Relaxed point defects in NdIrGe3 (I4mm)

Each is one defect in a periodic cell, named by the atoms that it adds and removes. Nearby atoms may have rearranged, and its site needn't be the most stable one. Unless it was free, the lattice is the bulk crystal's, which may come from another functional.

One interstitial H atom (Ge6HIr2Nd2), relaxed in r2SCAN with the lattice free:
11
Lattice="2.2644 -2.1011 -4.9903 0.0263 0.1711 -10.0446 4.5966 4.7573 -20.1755" pbc="T T T"
Ge 4.601 4.701 -24.408
Ge 4.592 2.502 -22.811
Nd 4.567 4.728 -20.236
Ge 2.34 2.485 -19.455
Ge 4.552 2.525 -17.874
Ir 4.574 0.331 -16.803
Nd 2.394 2.47 -15.205
Ge 2.32 0.263 -12.943
Ir 2.297 -1.884 -11.69
H 2.344 -0.581 -10.718
Ge 2.296 0.067 -7.755
